Relaxed crystal structures

Cd3UO6 (P21/c), relaxed in r2SCAN:
{"group": "P2_1/n", "cell": {"a": 5.649, "b": 5.773, "c": 8.32, "beta": 90.55}, "sites": [["U", "2b", 0.5, 0, 0], ["Cd", "2c", 0, 0.5, 0], ["Cd", "4e", 1.0002, 0.0438, 0.2454], ["O", "4e", 0.1206, 0.4156, 0.2613], ["O", "4e", 0.6581, 0.3027, 0.0763], ["O", "4e", 0.1896, 0.1689, 0.9429]]}

Hg3TeO6 (Ia-3), relaxed in r2SCAN:
{"group": "Ia-3", "cell": {"a": 13.578}, "sites": [["Te", "8a", 0, 0, 0], ["Te", "8b", 0.25, 0.25, 0.25], ["Hg", "48e", 0.1254, 0.2033, 0.9553], ["O", "48e", 0.9958, 0.143, 0.003], ["O", "48e", 0.2532, 0.2539, 0.8933]]}

Pb3ZrO6 (R3), relaxed in r2SCAN:
{"group": "R3", "cell": {"a": 5.93, "c": 14.616}, "sites": [["Pb", "3a", 0, 0, 0.01], ["Pb", "3a", 0, 0, 0.5077], ["Zr", "3a", 0, 0, 0.2376], ["Pb", "3a", 0, 0, 0.7365], ["O", "9b", 0.4526, 0.0113, 0.9704], ["O", "9b", 0.973, 0.5481, 0.4713]]}

Pb2O3 (R3c), relaxed in r2SCAN:
{"group": "R3c", "cell": {"a": 6.021, "c": 14.665}, "sites": [["Pb", "6a", 0, 0, 0], ["Pb", "6a", 0, 0, 0.2299], ["O", "18b", 0.029, 0.4418, 0.2703]]}

SrPb3O6 (R3), relaxed in r2SCAN:
{"group": "R3", "cell": {"a": 5.995, "c": 14.57}, "sites": [["Pb", "3a", 0, 0, 0.01], ["Sr", "3a", 0, 0, 0.5047], ["Pb", "3a", 0, 0, 0.2418], ["Pb", "3a", 0, 0, 0.7415], ["O", "9b", 0.4269, 0.0166, 0.9794], ["O", "9b", 0.974, 0.5732, 0.4744]]}

Pb3TiO6 (P4bm), relaxed in r2SCAN:
{"group": "P4bm", "cell": {"a": 11.106, "c": 4.832}, "sites": [["Pb", "4c", 0.2501, 0.7501, 0.024], ["Ti", "2a", 0, 0, 0.0107], ["Ti", "2b", 0.5, 0, 0.0114], ["Pb", "8d", 0.251, 0.993, 0.5707], ["O", "4c", 0.2669, 0.7669, 0.4449], ["O", "2a", 0, 0, 0.3661], ["O", "2b", 0.5, 0, 0.3673], ["O", "4c", 0.3818, 0.8818, 0.879], ["O", "4c", 0.1207, 0.6207, 0.8949], ["O", "8d", 0.1262, 0.8868, 0.8882]]}

Pb3TiO6 (P4bm), relaxed in PBEsol:
{"group": "P4bm", "cell": {"a": 11.047, "c": 4.848}, "sites": [["Pb", "4c", 0.25, 0.75, 0.024], ["Ti", "2a", 0, 0, 0.009], ["Ti", "2b", 0.5, 0, 0.0098], ["Pb", "8d", 0.2507, 0.9943, 0.5694], ["O", "4c", 0.2647, 0.7647, 0.4445], ["O", "2a", 0, 0, 0.3638], ["O", "2b", 0.5, 0, 0.3649], ["O", "4c", 0.3815, 0.8815, 0.877], ["O", "4c", 0.1201, 0.6201, 0.8889], ["O", "8d", 0.1242, 0.8853, 0.8834]]}

Pb3TiO6 (R3), relaxed in r2SCAN:
{"group": "R3", "cell": {"a": 5.802, "c": 14.19}, "sites": [["Pb", "3a", 0, 0, 0.01], ["Pb", "3a", 0, 0, 0.5033], ["Ti", "3a", 0, 0, 0.2427], ["Pb", "3a", 0, 0, 0.7407], ["O", "9b", 0.4541, -0.0065, 0.9725], ["O", "9b", 0.9662, 0.5427, 0.4761]]}

Pb3TiO6 (Cm), relaxed in r2SCAN:
{"group": "Cm", "cell": {"a": 7.81, "b": 7.803, "c": 6.292, "beta": 128.34}, "sites": [["Pb", "2a", 0.012, 0, 0.024], ["Ti", "2a", 0.4843, 0, -0.0232], ["Pb", "4b", 0.5242, 0.2456, 0.5576], ["O", "2a", 0.2339, 0, 0.4333], ["O", "2a", 0.657, 0, 0.3253], ["O", "2a", 0.1876, 0, 0.8627], ["O", "2a", 0.6763, 0, 0.8641], ["O", "4b", 0.9328, 0.2561, 0.8629]]}

Pb3TiO6 (R3), relaxed in r2SCAN:
{"group": "R3", "cell": {"a": 5.44, "c": 19.843}, "sites": [["Ti", "3a", 0, 0, 0.165], ["Pb", "3a", 0, 0, 0.8351], ["Pb", "3a", 0, 0, 0.3874], ["Pb", "3a", 0, 0, 0.6125], ["O", "9b", 0.3055, 0.0139, 0.2234], ["O", "9b", 0.3089, 0.2912, 0.1104]]}
